Relaxed structures from a DFT study of Sc(CH3CH(CH2)CH3)Cl2 adsorbed on Al/Sc-terminated Al3Sc(111)

They can include metastable forms and reference structures, such as a clean host or a free molecule. Learned potentials proposed many of the starting structures, and made any amorphous part.

A slab (Al48C4Cl2H9Sc17), relaxed in rev-vdW-DF2 with the first 32 atoms held:
80
Lattice="11.5808 0 0 -5.7904 10.0292 0 0 0 27.5" pbc="T T F"
Sc 0 0 6
Al 2.895 0 6
Sc 5.79 0 6
Al 8.686 0 6
Al -1.448 2.507 6
Al 1.448 2.507 6
Al 4.343 2.507 6
Al 7.238 2.507 6
Sc -2.895 5.015 6
Al 0 5.015 6
Sc 2.895 5.015 6
Al 5.79 5.015 6
Al -4.343 7.522 6
Al -1.448 7.522 6
Al 1.448 7.522 6
Al 4.343 7.522 6
Al 1.448 0.836 8.364
Al 4.343 0.836 8.364
Al 7.238 0.836 8.364
Al 10.133 0.836 8.364
Sc 0 3.343 8.364
Al 2.895 3.343 8.364
Sc 5.79 3.343 8.364
Al 8.686 3.343 8.364
Al -1.448 5.85 8.364
Al 1.448 5.85 8.364
Al 4.343 5.85 8.364
Al 7.238 5.85 8.364
Sc -2.895 8.358 8.364
Al 0 8.358 8.364
Sc 2.895 8.358 8.364
Al 5.79 8.358 8.364
Sc 2.891 1.681 10.708
Sc 8.685 1.67 10.704
Al -2.915 6.681 10.748
Sc 0.008 6.679 10.677
Sc 5.779 6.686 10.71
Al -1.451 9.214 10.747
Al -0.011 1.701 10.781
Al 5.801 1.689 10.828
Al -1.448 4.165 10.795
Al 1.419 4.156 10.759
Al 4.386 4.156 10.77
Al 7.227 4.161 10.824
Al 2.899 6.726 10.764
Al -4.323 9.182 10.781
Al 1.457 9.2 10.802
Al 4.308 9.186 10.788
Al -1.469 7.54 12.903
Al 2.846 0.004 13.141
Al 0.063 4.971 13.148
Sc 2.912 5.009 13.053
Sc 11.57 0.009 13.162
Al -1.44 2.54 13.213
Al 1.433 2.537 13.209
Al 4.365 2.542 13.208
Al 5.777 4.981 13.211
Al 1.508 7.493 13.161
Al 4.317 7.53 13.237
Al 7.204 7.557 13.15
Al 2.874 10.009 13.234
Al 7.237 2.51 13.283
Sc -2.872 5.088 13.334
Sc -0.058 9.978 13.352
H 0.47 0.658 15.294
Sc -2.544 8.138 15.464
Cl -2.442 5.661 15.817
Cl -0.431 9.413 15.854
H 5.106 9.448 15.984
C -0.065 0.302 16.209
H 2.489 1.378 16.444
H 10.852 1.126 16.513
H 6.853 7.885 16.857
C -4.03 8.748 16.923
C 1.01 0.001 17.255
C 1.959 1.195 17.396
H 1.414 2.113 17.664
H -3.326 8.499 17.759
H 2.72 1.011 18.169
H -5.312 9.91 18.222

A slab (Al48C4Cl2H9Sc17), relaxed in rev-vdW-DF2 with the first 32 atoms held:
80
Lattice="11.5808 0 0 -5.7904 10.0292 0 0 0 27.5" pbc="T T F"
Sc 0 0 6
Al 2.895 0 6
Sc 5.79 0 6
Al 8.686 0 6
Al -1.448 2.507 6
Al 1.448 2.507 6
Al 4.343 2.507 6
Al 7.238 2.507 6
Sc -2.895 5.015 6
Al 0 5.015 6
Sc 2.895 5.015 6
Al 5.79 5.015 6
Al -4.343 7.522 6
Al -1.448 7.522 6
Al 1.448 7.522 6
Al 4.343 7.522 6
Al 1.448 0.836 8.364
Al 4.343 0.836 8.364
Al 7.238 0.836 8.364
Al 10.133 0.836 8.364
Sc 0 3.343 8.364
Al 2.895 3.343 8.364
Sc 5.79 3.343 8.364
Al 8.686 3.343 8.364
Al -1.448 5.85 8.364
Al 1.448 5.85 8.364
Al 4.343 5.85 8.364
Al 7.238 5.85 8.364
Sc -2.895 8.358 8.364
Al 0 8.358 8.364
Sc 2.895 8.358 8.364
Al 5.79 8.358 8.364
Sc 2.893 1.674 10.679
Sc 8.685 1.671 10.707
Sc -0.009 6.691 10.682
Sc 5.787 6.687 10.682
Al 0.019 1.666 10.769
Al 5.772 1.673 10.79
Al -1.456 4.21 10.77
Al 1.405 4.16 10.762
Al 4.379 4.16 10.761
Al 7.229 4.195 10.793
Al 2.892 6.734 10.762
Al 1.419 9.184 10.771
Al 4.357 9.179 10.772
Al -2.903 6.714 10.866
Al -4.336 9.189 10.856
Al -1.476 9.185 10.862
Al -1.285 2.612 12.959
Al 7.095 2.591 13.021
Sc 2.898 5.018 13.038
Al 2.889 9.833 12.969
Al 1.489 2.537 13.201
Al 4.313 2.547 13.188
Al 0.039 5.028 13.192
Al 5.748 5.022 13.198
Al 1.452 7.482 13.189
Al 4.347 7.48 13.217
Al -4.354 7.55 13.285
Al -1.471 7.534 13.279
Al -2.923 10.026 13.269
Sc 5.867 0.044 13.379
Sc 11.46 0.075 13.365
Sc 8.691 4.922 13.389
Sc 8.806 1.593 15.145
H 0.086 0.02 15.617
Cl 6.633 0.435 15.808
C 10.822 0.734 15.783
Cl 8.826 4.012 15.837
H -0.275 1.712 15.984
H 3.304 8.585 16.098
H 4.838 8.19 16.905
C 3.926 8.805 16.979
C 10.101 0.254 17.056
H 9.133 0.824 17.204
H 3.369 8.492 17.874
H 0.273 0.012 18.309
C 10.902 0.565 18.328
H -0.449 1.637 18.399
H 10.348 0.267 19.232

A slab (Al48C4Cl2H9Sc17), relaxed in rev-vdW-DF2 with the first 32 atoms held:
80
Lattice="11.5808 0 0 -5.7904 10.0292 0 0 0 27.5" pbc="T T F"
Sc 0 0 6
Al 2.895 0 6
Sc 5.79 0 6
Al 8.686 0 6
Al -1.448 2.507 6
Al 1.448 2.507 6
Al 4.343 2.507 6
Al 7.238 2.507 6
Sc -2.895 5.015 6
Al 0 5.015 6
Sc 2.895 5.015 6
Al 5.79 5.015 6
Al -4.343 7.522 6
Al -1.448 7.522 6
Al 1.448 7.522 6
Al 4.343 7.522 6
Al 1.448 0.836 8.364
Al 4.343 0.836 8.364
Al 7.238 0.836 8.364
Al 10.133 0.836 8.364
Sc 0 3.343 8.364
Al 2.895 3.343 8.364
Sc 5.79 3.343 8.364
Al 8.686 3.343 8.364
Al -1.448 5.85 8.364
Al 1.448 5.85 8.364
Al 4.343 5.85 8.364
Al 7.238 5.85 8.364
Sc -2.895 8.358 8.364
Al 0 8.358 8.364
Sc 2.895 8.358 8.364
Al 5.79 8.358 8.364
Sc 2.89 1.69 10.683
Sc 8.682 1.679 10.702
Sc -0.001 6.686 10.705
Sc 5.78 6.686 10.71
Al -4.366 9.186 10.745
Al -1.434 9.187 10.746
Al -0.015 1.692 10.806
Al 5.799 1.687 10.807
Al -1.435 4.163 10.775
Al 1.409 4.171 10.761
Al 4.373 4.174 10.758
Al 7.211 4.159 10.784
Al -2.898 6.72 10.781
Al 2.891 6.745 10.774
Al 1.459 9.202 10.824
Al 4.319 9.198 10.828
Al -2.901 9.995 12.895
Sc 2.896 5.039 13.053
Al -1.427 2.514 13.215
Al 7.224 2.505 13.248
Al 1.449 2.591 13.169
Al 4.345 2.594 13.164
Al 0.01 4.983 13.194
Al 5.783 4.989 13.226
Sc 8.69 5.005 13.152
Al -1.459 7.48 13.151
Al 1.481 7.537 13.206
Al 4.306 7.532 13.219
Al 7.244 7.482 13.151
Sc -5.72 10.016 13.341
Al 2.885 10.025 13.27
Sc -0.078 10.011 13.353
H -2.092 5.116 15.293
Sc -2.914 8.776 15.463
Cl 0.775 0.062 15.819
Cl -0.777 10.012 15.846
H 7.859 4.719 16.015
C -2.644 4.825 16.22
H -0.441 6.511 16.42
H 9.335 3.843 16.518
H 7.38 7.019 16.888
C -3.105 7.197 16.938
C -2.358 5.91 17.26
C -0.849 6.146 17.379
H -0.316 5.22 17.645
H -2.959 7.935 17.769
H -0.622 6.903 18.145
H -2.712 5.509 18.233

A slab (Al48C4Cl2H9Sc17), relaxed in rev-vdW-DF2 with the first 32 atoms held:
80
Lattice="11.5808 0 0 -5.7904 10.0292 0 0 0 27.5" pbc="T T F"
Sc 0 0 6
Al 2.895 0 6
Sc 5.79 0 6
Al 8.686 0 6
Al -1.448 2.507 6
Al 1.448 2.507 6
Al 4.343 2.507 6
Al 7.238 2.507 6
Sc -2.895 5.015 6
Al 0 5.015 6
Sc 2.895 5.015 6
Al 5.79 5.015 6
Al -4.343 7.522 6
Al -1.448 7.522 6
Al 1.448 7.522 6
Al 4.343 7.522 6
Al 1.448 0.836 8.364
Al 4.343 0.836 8.364
Al 7.238 0.836 8.364
Al 10.133 0.836 8.364
Sc 0 3.343 8.364
Al 2.895 3.343 8.364
Sc 5.79 3.343 8.364
Al 8.686 3.343 8.364
Al -1.448 5.85 8.364
Al 1.448 5.85 8.364
Al 4.343 5.85 8.364
Al 7.238 5.85 8.364
Sc -2.895 8.358 8.364
Al 0 8.358 8.364
Sc 2.895 8.358 8.364
Al 5.79 8.358 8.364
Sc 2.889 1.674 10.681
Sc 8.678 1.672 10.707
Sc -0.005 6.688 10.684
Sc 5.791 6.692 10.677
Al 0.013 1.668 10.793
Al 5.765 1.671 10.773
Al -1.449 4.198 10.787
Al 1.405 4.156 10.764
Al 4.377 4.159 10.758
Al 7.233 4.204 10.774
Al 2.893 6.733 10.762
Al 1.425 9.181 10.767
Al 4.365 9.185 10.773
Al -2.896 6.714 10.861
Al -4.329 9.19 10.856
Al -1.468 9.187 10.865
Al -1.314 2.591 13.015
Al 7.064 2.609 12.975
Sc 2.891 5.01 13.039
Al 2.894 9.836 12.96
Al 1.476 2.531 13.207
Al 4.307 2.535 13.204
Al 0.029 5.019 13.192
Al 5.733 5.029 13.181
Al 1.454 7.486 13.195
Al 4.337 7.467 13.199
Al -4.334 7.544 13.258
Al -1.449 7.542 13.286
Al -2.889 10.028 13.283
Sc 11.489 0.045 13.399
Sc 5.908 0.065 13.353
Sc 8.68 4.927 13.383
Sc 8.551 1.607 15.147
H -0.011 9.913 15.611
C 6.809 0.283 15.782
Cl 10.646 0.395 15.839
Cl 8.648 4.067 15.81
H 1.639 9.416 15.99
H 5.759 2.86 16.075
H 4.652 1.72 16.871
C 5.635 2.213 16.957
C 6.733 1.152 17.051
H 7.703 1.715 17.205
H 5.623 2.854 17.85
C 6.595 0.307 18.324
H -0.146 9.781 18.297
H 1.622 9.606 18.406
H 6.6 0.938 19.226

A slab (Al48C4Cl2H9Sc17), relaxed in rev-vdW-DF2 with the first 32 atoms held:
80
Lattice="11.5808 0 0 -5.7904 10.0292 0 0 0 27.5" pbc="T T F"
Sc 0 0 6
Al 2.895 0 6
Sc 5.79 0 6
Al 8.686 0 6
Al -1.448 2.507 6
Al 1.448 2.507 6
Al 4.343 2.507 6
Al 7.238 2.507 6
Sc -2.895 5.015 6
Al 0 5.015 6
Sc 2.895 5.015 6
Al 5.79 5.015 6
Al -4.343 7.522 6
Al -1.448 7.522 6
Al 1.448 7.522 6
Al 4.343 7.522 6
Al 1.448 0.836 8.364
Al 4.343 0.836 8.364
Al 7.238 0.836 8.364
Al 10.133 0.836 8.364
Sc 0 3.343 8.364
Al 2.895 3.343 8.364
Sc 5.79 3.343 8.364
Al 8.686 3.343 8.364
Al -1.448 5.85 8.364
Al 1.448 5.85 8.364
Al 4.343 5.85 8.364
Al 7.238 5.85 8.364
Sc -2.895 8.358 8.364
Al 0 8.358 8.364
Sc 2.895 8.358 8.364
Al 5.79 8.358 8.364
Sc 2.889 1.697 10.676
Sc 8.678 1.672 10.716
Al -2.898 6.679 10.749
Sc 0.014 6.676 10.668
Sc 5.775 6.681 10.689
Al -4.361 9.202 10.744
Al -1.441 9.198 10.735
Al -0.023 1.692 10.832
Al 5.8 1.69 10.829
Al -1.451 4.157 10.821
Al 1.403 4.159 10.768
Al 4.378 4.162 10.765
Al 7.231 4.158 10.828
Al 2.894 6.739 10.772
Al 1.46 9.202 10.829
Al 4.316 9.2 10.842
Al 2.894 0.014 12.935
Al -4.336 7.54 12.984
Al -1.411 7.51 12.957
Sc 2.893 5.024 13.055
Al 1.437 2.569 13.184
Al 4.345 2.56 13.193
Al 0.03 4.98 13.168
Al 5.752 4.982 13.189
Al 1.481 7.523 13.193
Al 4.302 7.515 13.214
Al -1.445 2.523 13.278
Al 7.222 2.502 13.305
Al 2.868 10.016 13.304
Sc -2.893 5.102 13.393
Sc -5.711 9.997 13.408
Sc -0.107 9.976 13.372
Sc -2.721 8.451 15.266
H 5.86 0.132 15.636
Cl -2.847 5.965 15.839
C -0.952 9.754 15.838
Cl -4.838 9.687 15.864
H 0.076 7.163 16.026
H 4.226 0.618 16.086
H 1.239 8.273 16.785
C 0.255 7.791 16.914
C -0.823 8.862 17.085
H -1.792 8.305 17.277
H 0.305 7.13 17.791
H 6.134 0.187 18.31
C -0.613 9.675 18.37
H 4.377 0.385 18.508
H -0.584 9.023 19.257
